Relaxed structures from a DFT study of the etch step (*O)3Si(OH) + HI(g) → (*O)3SiI + H2O(g) (HI replacing OH) on α-cristobalite SiO2(101) with 4.9 single silanols per nm²

They can include metastable forms and reference structures, such as a clean host or a free molecule. Learned potentials proposed many of the starting structures, and made any amorphous part.

A slab (H17IO64Si32), relaxed in r2SCAN+rVV10 with the first 40 atoms held:
114
Lattice="12.8567 0 0 -2.0524 12.6918 0 0 0 25" pbc="T T F"
H 7.08 2.814 6
H 3.353 5.987 6
H -0.375 9.16 6
H 8.755 12.333 6
H 1.73 0.184 6.474
H 10.859 3.357 6.474
H 7.132 6.53 6.474
H 3.405 9.703 6.474
O 5.86 1.102 7.332
O 2.133 4.275 7.332
O 11.262 7.448 7.332
O 7.535 10.621 7.332
Si 6.589 2.542 7.355
Si 2.862 5.715 7.355
Si -0.866 8.888 7.355
Si 8.264 12.061 7.355
Si 2.254 0.295 7.843
O 9.267 0.518 7.774
Si 11.383 3.467 7.843
O 5.539 3.691 7.774
Si 7.656 6.64 7.843
O 1.812 6.864 7.774
Si 3.929 9.813 7.843
O 10.941 10.037 7.774
O 0 2.816 7.898
O 9.129 5.989 7.898
O 5.402 9.162 7.898
O 1.675 12.335 7.898
Si 5.232 0.017 8.345
O 2.383 1.84 8.29
Si 1.505 3.19 8.345
O 11.512 5.013 8.29
Si 10.634 6.363 8.345
O 7.785 8.186 8.29
Si 6.907 9.536 8.345
O 4.058 11.358 8.29
O 7.806 2.577 8.414
O 4.078 5.75 8.414
O 0.351 8.923 8.414
O 9.481 12.096 8.414
Si 10.774 11.236 8.849
Si 9.108 1.72 8.85
O 10.408 2.677 8.864
Si 5.379 4.894 8.855
O 6.681 5.848 8.863
Si 1.65 8.065 8.855
O 2.953 9.021 8.863
O -0.774 12.186 8.866
O 1.528 3.832 9.821
O 10.665 7.01 9.82
O 6.951 10.183 9.817
O 5.234 0.612 9.853
O 10.511 10.654 10.33
O 8.932 1.149 10.351
O 5.2 4.337 10.362
O 1.464 7.499 10.358
O 0.131 2.127 11.243
O 9.232 5.322 11.22
O 5.483 8.504 11.199
Si 6.278 9.913 11.248
Si 4.602 0.391 11.324
Si 0.877 3.564 11.268
Si 10.002 6.746 11.26
O 1.749 11.68 11.357
O -0.164 4.75 11.613
O 8.967 7.934 11.605
O 5.255 11.12 11.579
O 3.626 1.624 11.685
Si 11.043 10.819 11.848
Si 9.434 1.356 11.878
Si 5.69 4.55 11.894
Si 1.936 7.692 11.897
O -0.353 10.152 11.956
O 10.903 0.743 12.116
O 7.161 3.935 12.13
O 3.419 7.098 12.124
O -1.651 12.376 12.244
O 9.536 2.917 12.27
O 5.805 6.116 12.281
O 2.035 9.249 12.314
O 5.785 0.38 12.44
Si 12.459 1.08 12.372
O 2.047 3.611 12.379
Si 8.71 4.299 12.371
O 11.165 6.765 12.384
Si 4.961 7.488 12.358
O 7.424 9.928 12.385
Si 1.135 10.591 12.397
Si -0.381 5.889 12.747
Si 5.086 12.239 12.73
O 8.382 0.565 12.821
Si 3.372 2.783 12.793
O 0.902 6.868 12.831
Si 8.739 9.058 12.751
O 10.013 10.048 12.832
O 4.648 3.775 12.854
O -0.169 1.746 13.839
O 8.938 4.999 13.826
O 5.177 8.233 13.799
O 1.032 11.185 13.894
H 0.724 1.675 14.203
O 2.99 2.167 14.242
H 9.841 4.952 14.172
O -0.749 5.187 14.171
H 6.072 8.172 14.164
O 8.373 8.339 14.165
H 4.954 10.504 14.173
O 4.927 11.472 14.173
H 8.738 7.462 14.327
H -0.327 4.347 14.378
H 1.789 11.465 14.416
H 3.643 1.67 14.756
H 4.051 12.204 15.43
I 5.081 0.264 16.507

A slab (H15IO63Si32), relaxed in r2SCAN+rVV10 with the first 40 atoms held:
111
Lattice="12.8567 0 0 -2.0524 12.6918 0 0 0 25" pbc="T T F"
H 7.08 2.814 6
H 3.353 5.987 6
H -0.375 9.16 6
H 8.755 12.333 6
H 1.73 0.184 6.474
H 10.859 3.357 6.474
H 7.132 6.53 6.474
H 3.405 9.703 6.474
O 5.86 1.102 7.332
O 2.133 4.275 7.332
O 11.262 7.448 7.332
O 7.535 10.621 7.332
Si 6.589 2.542 7.355
Si 2.862 5.715 7.355
Si -0.866 8.888 7.355
Si 8.264 12.061 7.355
Si 2.254 0.295 7.843
O 9.267 0.518 7.774
Si 11.383 3.467 7.843
O 5.539 3.691 7.774
Si 7.656 6.64 7.843
O 1.812 6.864 7.774
Si 3.929 9.813 7.843
O 10.941 10.037 7.774
O 0 2.816 7.898
O 9.129 5.989 7.898
O 5.402 9.162 7.898
O 1.675 12.335 7.898
Si 5.232 0.017 8.345
O 2.383 1.84 8.29
Si 1.505 3.19 8.345
O 11.512 5.013 8.29
Si 10.634 6.363 8.345
O 7.785 8.186 8.29
Si 6.907 9.536 8.345
O 4.058 11.358 8.29
O 7.806 2.577 8.414
O 4.078 5.75 8.414
O 0.351 8.923 8.414
O 9.481 12.096 8.414
Si 9.108 1.722 8.846
O 10.408 2.678 8.862
Si 5.377 4.89 8.852
O 6.678 5.848 8.863
Si 1.649 8.065 8.855
O 2.953 9.02 8.865
Si 10.778 11.237 8.852
O -0.773 12.19 8.865
O 5.26 0.64 9.834
O 1.538 3.838 9.819
O 10.669 7.015 9.817
O 6.891 10.162 9.837
O 8.941 1.148 10.347
O 5.194 4.284 10.338
O 10.554 10.669 10.346
O 1.446 7.498 10.354
O 0.13 2.141 11.23
O 9.185 5.368 11.209
Si 4.602 0.386 11.28
Si 0.884 3.574 11.264
Si 9.994 6.769 11.255
O 5.484 8.532 11.35
Si 6.282 9.936 11.314
O 1.794 11.65 11.27
O 3.576 1.584 11.621
O -0.156 4.759 11.607
O 8.99 7.982 11.599
O 5.285 11.164 11.686
Si 9.453 1.401 11.861
Si 5.685 4.498 11.869
Si 1.939 7.668 11.889
Si 11.077 10.853 11.868
O -0.308 10.216 12.02
O 10.906 0.761 12.122
O 7.162 3.891 12.107
O 3.407 7.036 12.083
O 9.58 2.968 12.215
O 5.8 6.065 12.217
Si 8.698 4.315 12.347
O 2.06 9.226 12.307
O -1.636 12.413 12.264
O 5.771 0.432 12.409
Si 12.46 1.11 12.372
O 2.051 3.605 12.384
O 11.154 6.757 12.383
Si 4.94 7.42 12.407
O 7.475 9.976 12.399
Si 1.215 10.599 12.369
Si -0.388 5.889 12.747
O 8.381 0.666 12.826
Si 3.361 2.729 12.751
O 4.646 3.706 12.826
O 0.889 6.876 12.834
Si 8.776 9.089 12.765
O 10.056 10.075 12.85
Si 5.083 12.343 12.772
O -0.174 1.801 13.83
O 8.91 4.998 13.812
O 1.316 11.294 13.839
O 5.052 7.964 13.924
H 0.727 1.756 14.181
O 3.001 2.027 14.176
H 9.809 4.95 14.165
O -0.751 5.174 14.164
O 8.44 8.361 14.177
H -0.373 4.305 14.334
H 8.732 7.451 14.294
H 5.925 8.186 14.267
H 3.393 1.166 14.359
H 2.098 11.083 14.365
I 4.81 11.438 15.021

A slab (H15IO63Si32), relaxed in r2SCAN+rVV10 with the first 40 atoms held:
111
Lattice="12.8567 0 0 -2.0524 12.6918 0 0 0 25" pbc="T T F"
H 7.08 2.814 6
H 3.353 5.987 6
H -0.375 9.16 6
H 8.755 12.333 6
H 1.73 0.184 6.474
H 10.859 3.357 6.474
H 7.132 6.53 6.474
H 3.405 9.703 6.474
O 5.86 1.102 7.332
O 2.133 4.275 7.332
O 11.262 7.448 7.332
O 7.535 10.621 7.332
Si 6.589 2.542 7.355
Si 2.862 5.715 7.355
Si -0.866 8.888 7.355
Si 8.264 12.061 7.355
Si 2.254 0.295 7.843
O 9.267 0.518 7.774
Si 11.383 3.467 7.843
O 5.539 3.691 7.774
Si 7.656 6.64 7.843
O 1.812 6.864 7.774
Si 3.929 9.813 7.843
O 10.941 10.037 7.774
O 0 2.816 7.898
O 9.129 5.989 7.898
O 5.402 9.162 7.898
O 1.675 12.335 7.898
Si 5.232 0.017 8.345
O 2.383 1.84 8.29
Si 1.505 3.19 8.345
O 11.512 5.013 8.29
Si 10.634 6.363 8.345
O 7.785 8.186 8.29
Si 6.907 9.536 8.345
O 4.058 11.358 8.29
O 7.806 2.577 8.414
O 4.078 5.75 8.414
O 0.351 8.923 8.414
O 9.481 12.096 8.414
Si 9.108 1.722 8.846
Si 10.779 11.239 8.849
O 10.408 2.678 8.863
Si 5.375 4.889 8.853
O 6.677 5.847 8.865
Si 1.649 8.065 8.855
O 2.954 9.019 8.864
O -0.772 12.19 8.864
O 5.273 0.642 9.832
O 1.548 3.843 9.816
O 10.645 7.004 9.825
O 6.906 10.15 9.841
O 8.942 1.138 10.344
O 5.173 4.286 10.337
O 10.562 10.675 10.344
O 1.443 7.516 10.36
O 0.129 2.145 11.206
O 1.835 11.615 11.248
Si 4.616 0.365 11.273
Si 0.892 3.573 11.258
O 9.189 5.371 11.264
Si 10 6.772 11.286
O 5.484 8.513 11.347
Si 6.307 9.904 11.316
O 3.573 1.541 11.623
O -0.14 4.758 11.607
O 9.008 7.992 11.645
O 5.298 11.13 11.682
Si 9.466 1.391 11.855
Si 5.678 4.463 11.867
Si 1.946 7.661 11.894
Si -1.758 10.87 11.858
O -0.289 10.221 12
O 10.921 0.75 12.106
O 7.156 3.845 12.056
O 3.418 7.03 12.061
O 9.581 2.954 12.208
O 5.79 6.025 12.249
O -1.602 12.432 12.245
O 2.074 9.215 12.349
O 5.788 0.41 12.404
Si 12.472 1.116 12.354
O 2.061 3.58 12.375
Si 8.677 4.29 12.362
O 11.183 6.756 12.385
Si 4.955 7.392 12.401
O 7.48 9.942 12.417
Si 1.232 10.594 12.361
Si 5.104 12.323 12.744
O 8.401 0.637 12.824
Si 3.358 2.691 12.751
O 4.65 3.658 12.826
Si -0.371 5.878 12.759
O 0.91 6.864 12.843
Si 8.819 9.11 12.811
O 10.079 10.119 12.85
O -0.172 1.817 13.81
O 1.318 11.333 13.813
O 8.778 4.901 13.856
O 5.217 7.881 13.924
H 0.728 1.784 14.164
O 2.993 1.976 14.169
H 9.654 5.095 14.21
O -0.704 5.154 14.174
H 4.959 8.771 14.194
H 3.294 1.068 14.289
H -0.433 4.235 14.279
O 8.69 8.464 14.282
H 2.08 11.121 14.365
H 7.936 7.893 14.455
I 4.823 11.373 14.998

A slab (H15IO63Si32), relaxed in r2SCAN+rVV10 with the first 40 atoms held:
111
Lattice="12.8567 0 0 -2.0524 12.6918 0 0 0 25" pbc="T T F"
H 7.08 2.814 6
H 3.353 5.987 6
H -0.375 9.16 6
H 8.755 12.333 6
H 1.73 0.184 6.474
H 10.859 3.357 6.474
H 7.132 6.53 6.474
H 3.405 9.703 6.474
O 5.86 1.102 7.332
O 2.133 4.275 7.332
O 11.262 7.448 7.332
O 7.535 10.621 7.332
Si 6.589 2.542 7.355
Si 2.862 5.715 7.355
Si -0.866 8.888 7.355
Si 8.264 12.061 7.355
Si 2.254 0.295 7.843
O 9.267 0.518 7.774
Si 11.383 3.467 7.843
O 5.539 3.691 7.774
Si 7.656 6.64 7.843
O 1.812 6.864 7.774
Si 3.929 9.813 7.843
O 10.941 10.037 7.774
O 0 2.816 7.898
O 9.129 5.989 7.898
O 5.402 9.162 7.898
O 1.675 12.335 7.898
Si 5.232 0.017 8.345
O 2.383 1.84 8.29
Si 1.505 3.19 8.345
O 11.512 5.013 8.29
Si 10.634 6.363 8.345
O 7.785 8.186 8.29
Si 6.907 9.536 8.345
O 4.058 11.358 8.29
O 7.806 2.577 8.414
O 4.078 5.75 8.414
O 0.351 8.923 8.414
O 9.481 12.096 8.414
Si 9.108 1.722 8.848
Si 10.78 11.238 8.85
O 10.408 2.677 8.862
Si 5.376 4.891 8.852
O 6.678 5.847 8.865
Si 1.646 8.065 8.851
O 2.954 9.015 8.866
O -0.772 12.191 8.864
O 5.27 0.643 9.832
O 1.555 3.842 9.816
O 10.667 7.01 9.819
O 6.895 10.137 9.851
O 8.94 1.151 10.349
O 5.181 4.296 10.342
O 1.411 7.494 10.343
O 10.569 10.674 10.345
O 0.155 2.121 11.2
O 9.213 5.346 11.221
Si 4.636 0.353 11.281
Si 0.905 3.554 11.258
Si 10.016 6.753 11.268
Si 6.321 9.899 11.343
O 1.864 11.598 11.26
O 5.502 8.503 11.372
O 3.582 1.521 11.639
O -0.141 4.726 11.613
O 9.011 7.957 11.632
O 5.321 11.122 11.728
Si 9.47 1.388 11.861
Si 5.684 4.465 11.871
Si 1.939 7.631 11.867
Si -1.745 10.857 11.859
O 3.408 6.976 11.984
O -0.273 10.215 11.995
O 10.93 0.75 12.093
O 7.169 3.866 12.066
O 9.589 2.951 12.235
Si 8.698 4.295 12.345
O 5.781 6.021 12.291
O 2.08 9.179 12.316
O -1.598 12.416 12.261
O 5.812 0.415 12.399
Si 12.481 1.103 12.35
O 2.075 3.569 12.376
O 11.189 6.733 12.379
Si 4.92 7.385 12.385
O 7.516 9.923 12.42
Si 1.254 10.567 12.36
O 8.417 0.637 12.835
Si 3.37 2.679 12.755
O 4.664 3.647 12.827
Si -0.367 5.854 12.756
O 0.919 6.832 12.837
Si 8.843 9.073 12.802
O 10.096 10.092 12.845
Si 5.115 12.32 12.788
O -0.169 1.816 13.802
O 8.836 4.976 13.817
O 1.347 11.268 13.827
O 5.042 8.026 13.867
H 0.725 1.761 14.169
O 3.005 1.994 14.187
H 9.729 5.028 14.182
O -0.714 5.133 14.172
H -0.427 4.22 14.281
H 8.418 7.47 14.29
O 8.727 8.38 14.255
H 2.153 11.103 14.336
H 3.368 1.118 14.361
H 4.893 7.47 14.633
I 4.804 11.475 15.055

A slab (H15IO63Si32), relaxed in r2SCAN+rVV10 with the first 40 atoms held:
111
Lattice="12.8567 0 0 -2.0524 12.6918 0 0 0 25" pbc="T T F"
H 7.08 2.814 6
H 3.353 5.987 6
H -0.375 9.16 6
H 8.755 12.333 6
H 1.73 0.184 6.474
H 10.859 3.357 6.474
H 7.132 6.53 6.474
H 3.405 9.703 6.474
O 5.86 1.102 7.332
O 2.133 4.275 7.332
O 11.262 7.448 7.332
O 7.535 10.621 7.332
Si 6.589 2.542 7.355
Si 2.862 5.715 7.355
Si -0.866 8.888 7.355
Si 8.264 12.061 7.355
Si 2.254 0.294 7.843
O 9.266 0.518 7.774
Si 11.383 3.467 7.843
O 5.539 3.691 7.774
Si 7.656 6.64 7.843
O 1.812 6.864 7.774
Si 3.929 9.813 7.843
O 10.942 10.037 7.774
O 0 2.816 7.898
O 9.129 5.989 7.898
O 5.402 9.162 7.898
O 1.675 12.335 7.898
Si 5.232 0.017 8.345
O 2.383 1.84 8.29
Si 1.505 3.19 8.345
O 11.512 5.013 8.29
Si 10.634 6.363 8.345
O 7.785 8.186 8.29
Si 6.907 9.536 8.345
O 4.058 11.358 8.29
O 7.806 2.577 8.414
O 4.078 5.75 8.414
O 0.351 8.923 8.414
O 9.48 12.096 8.414
Si 9.109 1.722 8.846
O 10.409 2.678 8.863
Si 5.378 4.89 8.852
O 6.678 5.849 8.863
Si 1.649 8.065 8.855
O 2.953 9.02 8.865
Si 10.778 11.237 8.852
O -0.773 12.19 8.865
O 5.256 0.64 9.835
O 1.537 3.839 9.82
O 10.668 7.019 9.816
O 6.891 10.166 9.835
O 8.944 1.147 10.347
O 5.199 4.285 10.339
O 10.554 10.667 10.345
O 1.449 7.494 10.352
O 0.129 2.147 11.237
O 9.188 5.372 11.211
Si 4.6 0.395 11.284
Si 0.883 3.58 11.266
Si 9.995 6.775 11.255
O 5.481 8.541 11.346
Si 6.281 9.942 11.311
O 1.788 11.661 11.282
O 3.581 1.598 11.627
O -0.155 4.768 11.609
O 8.99 7.987 11.598
O 5.285 11.172 11.683
Si 9.457 1.402 11.86
Si 5.692 4.505 11.868
Si 1.944 7.671 11.886
Si 11.079 10.852 11.866
O -0.308 10.212 12.021
O 10.909 0.761 12.124
O 7.167 3.897 12.112
O 3.411 7.039 12.085
O 9.584 2.97 12.207
O 5.806 6.075 12.207
Si 8.705 4.318 12.348
O 2.067 9.23 12.295
O -1.634 12.413 12.255
O 5.772 0.441 12.409
Si 12.463 1.109 12.375
O 2.052 3.615 12.384
O 11.156 6.768 12.382
Si 4.944 7.427 12.405
O 7.474 9.983 12.396
Si 1.215 10.599 12.373
Si -0.387 5.9 12.747
O 8.383 0.671 12.827
Si 3.363 2.746 12.754
O 4.65 3.721 12.828
O 0.893 6.882 12.834
Si 8.774 9.095 12.763
O 10.056 10.077 12.849
Si 5.085 12.35 12.769
O -0.168 1.787 13.838
O 8.924 4.993 13.814
O 5.064 7.968 13.922
O 1.308 11.27 13.852
H 0.735 1.744 14.183
O 2.996 2.06 14.185
H 9.828 4.951 14.158
O -0.758 5.192 14.166
O 8.429 8.37 14.175
H 8.748 7.472 14.31
H 5.941 8.18 14.262
H 3.45 1.247 14.427
H -0.343 4.347 14.37
H 2.104 11.08 14.365
I 4.809 11.443 15.018

A slab (H15IO63Si32), relaxed in r2SCAN+rVV10 with the first 40 atoms held:
111
Lattice="12.8567 0 0 -2.0524 12.6918 0 0 0 25" pbc="T T F"
H 7.08 2.814 6
H 3.353 5.987 6
H -0.375 9.16 6
H 8.755 12.333 6
H 1.73 0.184 6.474
H 10.859 3.357 6.474
H 7.132 6.53 6.474
H 3.405 9.703 6.474
O 5.86 1.102 7.332
O 2.133 4.275 7.332
O 11.262 7.448 7.332
O 7.535 10.621 7.332
Si 6.589 2.542 7.355
Si 2.862 5.715 7.355
Si -0.866 8.888 7.355
Si 8.264 12.061 7.355
Si 2.254 0.295 7.843
O 9.267 0.518 7.774
Si 11.383 3.467 7.843
O 5.539 3.691 7.774
Si 7.656 6.64 7.843
O 1.812 6.864 7.774
Si 3.929 9.813 7.843
O 10.941 10.037 7.774
O 0 2.816 7.898
O 9.129 5.989 7.898
O 5.402 9.162 7.898
O 1.675 12.335 7.898
Si 5.232 0.017 8.345
O 2.383 1.84 8.29
Si 1.505 3.19 8.345
O 11.512 5.013 8.29
Si 10.634 6.363 8.345
O 7.785 8.186 8.29
Si 6.907 9.536 8.345
O 4.058 11.358 8.29
O 7.806 2.577 8.414
O 4.078 5.75 8.414
O 0.351 8.923 8.414
O 9.481 12.096 8.414
Si 9.108 1.722 8.846
Si 10.779 11.239 8.849
O 10.408 2.678 8.863
Si 5.375 4.889 8.85
O 6.677 5.847 8.866
Si 1.649 8.065 8.853
O 2.955 9.018 8.865
O -0.772 12.191 8.864
O 5.278 0.651 9.827
O 1.555 3.846 9.814
O 10.648 7.001 9.828
O 6.892 10.151 9.842
O 8.942 1.136 10.343
O 5.167 4.278 10.331
O 10.569 10.676 10.346
O 1.444 7.5 10.353
O 0.148 2.136 11.197
O 1.876 11.606 11.247
Si 4.64 0.364 11.274
Si 0.905 3.566 11.257
O 9.203 5.37 11.279
Si 10.015 6.77 11.294
Si 6.323 9.915 11.333
O 5.538 8.501 11.379
O 3.581 1.527 11.63
O -0.131 4.745 11.614
O 9.03 7.992 11.661
O 5.304 11.122 11.718
Si 9.477 1.383 11.851
Si 5.688 4.444 11.854
Si 1.957 7.649 11.881
Si -1.73 10.869 11.855
O 7.166 3.826 12.028
O 3.429 7.005 12.041
O -0.258 10.226 11.981
O 10.936 0.743 12.086
O 9.596 2.948 12.205
O 5.797 6.005 12.248
O -1.584 12.43 12.248
Si 12.483 1.11 12.344
O 2.094 9.199 12.326
O 5.814 0.428 12.395
O 2.076 3.573 12.373
Si 8.682 4.276 12.358
O 11.203 6.748 12.389
Si 4.962 7.377 12.387
O 7.524 9.973 12.401
Si 1.264 10.584 12.354
O 8.425 0.63 12.828
Si 3.37 2.68 12.751
O 4.664 3.646 12.825
Si -0.353 5.867 12.764
O 0.931 6.852 12.842
Si 8.845 9.126 12.811
Si 5.114 12.326 12.777
O 10.125 10.106 12.857
O -0.17 1.821 13.798
O 1.347 11.3 13.815
O 8.746 4.871 13.861
O 5.171 7.987 13.881
H 0.724 1.775 14.167
O 3.004 1.984 14.178
O -0.665 5.147 14.184
H 9.605 5.116 14.221
H 3.337 1.092 14.328
H -0.443 4.212 14.263
O 8.684 8.491 14.287
H 2.148 11.138 14.331
H 7.839 8.081 14.489
H 4.785 7.517 14.623
I 4.798 11.472 15.045
